Relaxed structures: Ni4Ag

In Ni4Ag, a fraction x of the Ag atoms was replaced by Au. Every composition used one cell of 10 atoms with 2 of these sites, and the atoms and the lattice relaxed.

Ni4Ag (C2/m), spin-polarized, relaxed in r2SCAN (our DFT code):
{"group": "C2/m", "cell": {"a": 4.463, "b": 2.578, "c": 10.505, "beta": 98.05}, "sites": [["Ag", "2a", 0, 0, 0], ["Ni", "4i", 0.0926, 0.5, 0.7791], ["Ni", "4i", 0.1978, 0, 0.5937]]}

Ni4Ag (C2/m), spin-polarized, relaxed in PBEsol (our DFT code):
{"group": "C2/m", "cell": {"a": 4.438, "b": 2.567, "c": 10.413, "beta": 98.14}, "sites": [["Ag", "2a", 0, 0, 0], ["Ni", "4i", 0.0933, 0.5, 0.7805], ["Ni", "4i", 0.198, 0, 0.5941]]}

Ni4Ag (C2/m), spin-polarized, relaxed in BEEF-vdW (VASP):
{"group": "C2/m", "cell": {"a": 4.545, "b": 2.629, "c": 10.664, "beta": 98.07}, "sites": [["Ag", "2a", 0, 0, 0], ["Ni", "4i", 0.0924, 0.5, 0.7792], ["Ni", "4i", 0.1977, 0, 0.5936]]}

Ni4Ag (C2/m), spin-polarized, relaxed in r2SCAN+rVV10 (our DFT code):
{"group": "C2/m", "cell": {"a": 4.446, "b": 2.568, "c": 10.455, "beta": 98.05}, "sites": [["Ag", "2a", 0, 0, 0], ["Ni", "4i", 0.0928, 0.5, 0.7797], ["Ni", "4i", 0.1979, 0, 0.5938]]}

Ni4Ag (C2/m), spin-polarized, relaxed in HSE06 (our DFT code):
{"group": "C2/m", "cell": {"a": 4.559, "b": 2.629, "c": 10.754, "beta": 98.18}, "sites": [["Ag", "2a", 0, 0, 0], ["Ni", "4i", 0.0938, 0.5, 0.7818], ["Ni", "4i", 0.1976, 0, 0.5933]]}

Ni4Ag (C2/m), spin-polarized, relaxed in HSEsol (our DFT code):
{"group": "C2/m", "cell": {"a": 4.493, "b": 2.595, "c": 10.552, "beta": 98.15}, "sites": [["Ag", "2a", 0, 0, 0], ["Ni", "4i", 0.094, 0.5, 0.7809], ["Ni", "4i", 0.1977, 0, 0.593]]}

Ni8AgAu (P2/m), spin-polarized, relaxed in BEEF-vdW (VASP):
{"group": "P2/m", "cell": {"a": 4.585, "b": 2.647, "c": 10.612, "beta": 98.29}, "sites": [["Ag", "1e", 0.5, 0.5, 0], ["Au", "1a", 0, 0, 0], ["Ni", "2m", 0.1975, 0, 0.5944], ["Ni", "2m", 0.4059, 0, 0.2217], ["Ni", "2n", 0.092, 0.5, 0.7799], ["Ni", "2n", 0.3017, 0.5, 0.4071]]}

Ni8AgAu (P2/m), spin-polarized, relaxed in r2SCAN+rVV10 (our DFT code):
{"group": "P2/m", "cell": {"a": 4.488, "b": 2.588, "c": 10.415, "beta": 98.26}, "sites": [["Ag", "1e", 0.5, 0.5, 0], ["Au", "1a", 0, 0, 0], ["Ni", "2m", 0.1973, 0, 0.5952], ["Ni", "2m", 0.4058, 0, 0.2214], ["Ni", "2n", 0.0919, 0.5, 0.7802], ["Ni", "2n", 0.3014, 0.5, 0.4074]]}

Ni4Au (C2/m), spin-polarized, relaxed in PBEsol (our DFT code):
{"group": "C2/m", "cell": {"a": 4.512, "b": 2.609, "c": 10.331, "beta": 98.39}, "sites": [["Au", "2a", 0, 0, 0], ["Ni", "4i", 0.0932, 0.5, 0.7796], ["Ni", "4i", 0.1978, 0, 0.5938]]}

Ni4Au (C2/m), spin-polarized, relaxed in BEEF-vdW (VASP):
{"group": "C2/m", "cell": {"a": 4.619, "b": 2.667, "c": 10.567, "beta": 98.36}, "sites": [["Au", "2a", 0, 0, 0], ["Ni", "4i", 0.0926, 0.5, 0.7788], ["Ni", "4i", 0.1977, 0, 0.5936]]}

Ni4Au (C2/m), spin-polarized, relaxed in r2SCAN+rVV10 (our DFT code):
{"group": "C2/m", "cell": {"a": 4.522, "b": 2.609, "c": 10.378, "beta": 98.25}, "sites": [["Au", "2a", 0, 0, 0], ["Ni", "4i", 0.0923, 0.5, 0.7788], ["Ni", "4i", 0.1978, 0, 0.5937]]}
